Relaxed structures: Pnma Li3PO4(100) on I41/amd HfSiO4(110)

2 cells of Li3PO4(100) on 2 of HfSiO4(110), with [010] along [001]; the film is strained by −1.7% and −4.9% in the plane and +2.5% along its normal. The learned potential PET-MAD placed the film on the substrate, for up to three pairs of terminations. DFT then relaxed up to 6 Å on each side of the interface, with the rest of the substrate held and the rest of the film rigid, and the same atoms of each slab alone.

The interface (16 Hf, 48 Li, 128 O, 16 P and 16 Si atoms), relaxed in r2SCAN+rVV10:
224
Lattice="3.2248 5.0152 0 -7.7998 5.0152 0 0 0 53.76" pbc="T T F"
O -0.925 3.926 7.138
O -3.213 8.941 7.138
O -1.344 1.078 7.153
O -3.632 6.093 7.153
Si -1.143 2.507 7.935
Si -3.43 7.522 7.935
Hf -5.045 5.013 8.196
Hf 0.467 5.013 8.196
O -2.492 2.213 8.887
O 0.192 2.814 8.905
O -4.78 7.228 8.887
O -2.095 7.83 8.905
O -3.614 4.593 9.591
O 1.898 4.593 9.591
O -6.482 5.442 9.581
O -0.97 5.442 9.581
Si -0.001 0.001 10.436
Hf -3.9 2.509 10.403
Hf 1.612 2.509 10.403
Si -2.289 5.016 10.436
O -0.131 1.361 11.292
O -2.152 3.653 11.287
O -2.419 6.377 11.292
O -4.44 8.668 11.287
O -4.907 3.651 11.883
O 0.606 3.651 11.883
O -5.18 6.379 11.88
O 0.333 6.379 11.88
Hf -1.144 2.508 12.745
Si -5.044 5.015 12.745
Si 0.469 5.015 12.745
Hf -3.431 7.523 12.745
O -6.348 4.573 13.603
O -0.835 4.574 13.603
O -3.74 5.457 13.603
O 1.773 5.457 13.603
O 0.308 2.066 14.206
O -2.596 2.949 14.206
O -1.979 7.081 14.206
O -4.883 7.965 14.206
Hf 0 0 15.063
Si -3.9 2.508 15.063
Si 1.612 2.508 15.063
Hf -2.288 5.015 15.063
O -4.039 3.877 15.921
O 1.473 3.877 15.921
O -6.048 6.153 15.921
O -0.536 6.153 15.921
O -1.005 1.138 16.524
O -1.283 3.877 16.524
O -3.292 6.153 16.524
O -3.571 8.893 16.524
Si -1.144 2.508 17.382
Hf -5.044 5.015 17.382
Hf 0.469 5.015 17.382
Si -3.431 7.523 17.382
O -2.448 2.066 18.24
O 0.16 2.949 18.24
O -4.735 7.081 18.24
O -2.127 7.965 18.24
O -3.592 4.574 18.842
O 1.921 4.574 18.842
O -6.496 5.457 18.842
O -0.984 5.457 18.842
Si 0 0 19.7
Hf -3.9 2.508 19.7
Hf 1.612 2.508 19.7
Si -2.288 5.015 19.7
O -0.136 1.363 20.57
O -2.15 3.652 20.567
O -2.427 6.377 20.566
O -4.439 8.664 20.563
O -5.174 6.366 21.146
O -4.901 3.646 21.152
O 0.597 3.659 21.159
O 0.322 6.379 21.158
Hf -1.147 2.514 22.036
Si -5.036 5.008 22.004
Si 0.451 5.019 22.017
Hf -3.434 7.513 22.028
O -6.362 4.58 22.848
O -0.865 4.597 22.882
O -3.729 5.43 22.876
O 1.774 5.448 22.867
O 0.281 2.21 23.528
O -2.573 2.819 23.525
O -2.015 7.195 23.519
O -4.868 7.824 23.5
Hf -7.792 5.017 24.221
Hf -2.31 5.011 24.296
Si -6.179 7.515 24.491
Si -0.683 7.503 24.468
O -3.717 3.882 25.298
O 1.894 3.904 25.307
O -6.411 6.092 25.279
O -0.894 6.114 25.308
O -3.428 6.872 27.13
O -0.765 2.443 27.173
Li 0.742 1.191 27.327
Li -3.617 3.798 27.298
Li 2.006 3.882 27.318
Li -1.58 6.159 27.292
O 0.362 4.717 27.439
O -5.071 4.946 27.468
O -2.043 4.47 27.919
P -0.673 3.747 27.996
P -4.544 6.266 28.023
O -5.735 7.252 28.064
Li 1.409 6.113 28.162
Li -2.653 8.416 28.184
O 3.034 4.992 28.461
O -0.936 7.442 28.479
O -0.368 3.47 29.491
O -4.07 6.062 29.481
Li -2.493 4.919 29.749
Li 1.359 2.493 29.789
O 0.807 6.384 29.928
P -0.495 7.196 29.936
P -4.395 9.72 29.933
O -3.121 8.864 29.962
O 0.478 1.009 30.678
O -3.465 3.508 30.674
O 2.285 3.938 30.665
Li 0.51 4.717 30.722
Li -4.911 4.796 30.72
O -1.557 6.368 30.687
Li -1.019 2.235 30.77
Li -3.298 7.206 30.769
Li -2.995 3.457 32.546
Li -6.895 5.965 32.546
Li -1.353 6.009 32.544
Li -5.253 8.517 32.544
O -1.25 2.649 32.627
O 0.117 4.757 32.625
O -5.15 5.157 32.627
O -3.783 7.264 32.625
O 1.135 2.608 33.365
P -0.157 3.439 33.375
O -2.765 5.116 33.365
P -4.057 5.947 33.375
Li 1.03 6.22 33.515
Li -2.87 8.727 33.515
O -0.604 7.268 33.799
O -4.504 9.776 33.799
O -0.565 3.698 34.834
O -4.465 6.205 34.834
Li -2.201 4.747 35.121
Li -6.101 7.254 35.121
P 2.889 5.018 35.258
O 1.598 5.85 35.269
P -1.011 7.526 35.258
O -2.302 8.357 35.269
O -3.142 3.3 36.006
O -7.042 5.807 36.006
O -1.286 6.208 36.008
O -5.185 8.716 36.008
Li -1.397 2.493 36.086
Li -5.297 5.001 36.086
Li 0.188 4.957 36.09
Li -3.712 7.464 36.09
Li 0.525 1.195 37.876
Li -3.375 3.703 37.876
Li 2.164 3.745 37.877
Li -1.736 6.253 37.877
O -0.945 2.448 37.957
O 0.42 4.556 37.959
O -4.845 4.955 37.957
O -3.48 7.064 37.959
P -0.672 3.765 38.707
O -1.964 4.596 38.697
P -4.572 6.273 38.707
O -5.864 7.103 38.697
Li 1.366 6.001 38.846
Li -2.534 8.508 38.846
O 2.998 4.951 39.131
O -0.902 7.459 39.131
O -0.264 3.507 40.166
O -4.164 6.014 40.166
Li 1.369 2.455 40.452
Li -2.531 4.963 40.452
O 0.798 6.37 40.6
P -0.495 7.2 40.589
O -3.102 8.878 40.6
P -4.395 9.707 40.589
O 0.452 0.995 41.34
O -3.448 3.503 41.34
O 2.312 3.901 41.337
O -1.587 6.409 41.337
Li -1.017 2.249 41.421
Li 0.569 4.712 41.419
Li -4.916 4.757 41.421
Li -3.331 7.219 41.419
Li -3.007 3.452 43.208
Li -6.907 5.959 43.208
Li -1.351 6.024 43.206
Li -5.251 8.532 43.206
O -1.251 2.644 43.272
O 0.113 4.764 43.27
O -5.15 5.152 43.272
O -3.787 7.272 43.27
O 1.131 2.611 44.002
P -0.158 3.441 44.008
O -2.769 5.119 44.002
P -4.058 5.949 44.008
Li 1.036 6.217 44.155
Li -2.864 8.724 44.155
O -0.619 7.278 44.453
O -4.519 9.786 44.453
O -0.562 3.701 45.475
O -4.462 6.208 45.475
Li -2.247 4.783 45.783
Li -6.147 7.29 45.783
P 2.895 5.021 45.935
O 1.593 5.859 45.925
P -1.005 7.528 45.935
O -2.307 8.367 45.925
Li -1.469 2.514 46.592
Li -5.369 5.021 46.592
Li 0.141 5.02 46.591
Li -3.759 7.528 46.591
O -3.149 3.334 46.651
O -7.049 5.842 46.651
O -1.306 6.206 46.653
O -5.206 8.713 46.653

The strained slab of Pnma Li3PO4(100) alone (48 Li, 64 O and 16 P atoms), relaxed in r2SCAN+rVV10:
128
Lattice="3.2248 5.0152 0 -7.7998 5.0152 0 0 0 33.6" pbc="T T F"
O -0.974 2.419 7.115
O 0.403 4.56 7.116
O -4.877 4.929 7.116
O -3.5 7.07 7.117
Li 0.463 1.231 7.162
Li -3.44 3.74 7.162
Li 2.081 3.746 7.163
Li -1.822 6.256 7.162
P -0.681 3.744 7.832
O -1.985 4.583 7.834
P -4.582 6.252 7.834
O -5.886 7.091 7.841
Li 1.294 6.019 7.979
Li -2.609 8.528 7.981
O 2.991 4.928 8.291
O -0.911 7.437 8.291
O -0.301 3.499 9.316
O -4.196 6.004 9.316
Li 1.356 2.433 9.611
Li -2.539 4.938 9.609
O 0.781 6.349 9.767
P -0.51 7.179 9.76
O -3.119 8.857 9.771
P -4.411 9.687 9.761
O 0.434 0.981 10.5
O -3.465 3.488 10.499
O 2.296 3.874 10.498
O -1.602 6.381 10.498
Li -1.033 2.245 10.567
Li 0.538 4.686 10.565
Li -4.93 4.752 10.567
Li -3.36 7.192 10.565
O -1.265 2.628 12.445
Li -3.011 3.436 12.364
O 0.102 4.735 12.443
O -5.165 5.135 12.445
Li -6.911 5.943 12.364
Li -1.369 5.988 12.361
O -3.798 7.243 12.443
Li -5.269 8.495 12.361
O 1.119 2.587 13.183
P -0.172 3.418 13.193
O -2.781 5.094 13.183
P -4.072 5.925 13.193
Li 1.014 6.198 13.332
Li -2.886 8.706 13.332
O -0.619 7.247 13.617
O -4.519 9.754 13.617
O -0.58 3.676 14.651
O -4.48 6.184 14.651
Li -2.216 4.725 14.938
Li -6.116 7.233 14.938
P 2.874 4.997 15.076
O 1.582 5.828 15.086
P -1.026 7.504 15.076
O -2.317 8.336 15.086
O -3.158 3.278 15.824
O -7.058 5.786 15.824
O -1.301 6.187 15.826
O -5.201 8.694 15.826
Li -1.412 2.472 15.904
Li 0.172 4.935 15.907
Li -5.312 4.979 15.904
Li -3.728 7.443 15.907
Li 0.509 1.174 17.693
Li -3.391 3.681 17.693
Li 2.148 3.724 17.695
Li -1.752 6.231 17.695
O -0.961 2.426 17.775
O 0.405 4.535 17.777
O -4.86 4.934 17.775
O -3.495 7.043 17.777
P -0.688 3.744 18.525
O -1.98 4.574 18.515
P -4.588 6.252 18.525
O -5.88 7.082 18.515
Li 1.35 5.979 18.663
Li -2.55 8.487 18.663
O 2.982 4.93 18.948
O -0.918 7.437 18.948
O -0.28 3.486 19.983
O -4.18 5.993 19.983
Li 1.353 2.434 20.269
Li -2.547 4.942 20.269
O 0.782 6.349 20.418
P -0.511 7.178 20.407
O -3.118 8.857 20.418
P -4.411 9.686 20.407
O 0.437 0.974 21.157
Li -1.032 2.228 21.239
O -3.463 3.481 21.157
O 2.297 3.88 21.154
Li -4.932 4.735 21.239
Li 0.554 4.69 21.237
O -1.603 6.387 21.154
Li -3.346 7.198 21.237
Li -3.022 3.43 23.026
Li -6.922 5.938 23.026
Li -1.367 6.003 23.024
Li -5.267 8.511 23.024
O -1.266 2.623 23.089
O 0.097 4.743 23.088
O -5.166 5.13 23.089
O -3.803 7.251 23.088
O 1.115 2.59 23.82
P -0.174 3.42 23.825
O -2.785 5.097 23.82
P -4.074 5.927 23.825
Li 1.02 6.195 23.973
Li -2.879 8.703 23.973
O -0.634 7.257 24.271
O -4.534 9.765 24.271
O -0.577 3.679 25.292
O -4.477 6.187 25.292
Li -2.262 4.761 25.6
Li -6.162 7.269 25.6
O 1.578 5.838 25.742
O -2.322 8.345 25.742
P 2.879 4.999 25.753
P -1.021 7.507 25.753
Li -1.485 2.493 26.409
Li -5.385 5 26.409
Li 0.125 4.999 26.409
Li -3.774 7.506 26.409
O -3.165 3.313 26.469
O -7.065 5.82 26.469
O -1.322 6.184 26.471
O -5.221 8.692 26.471
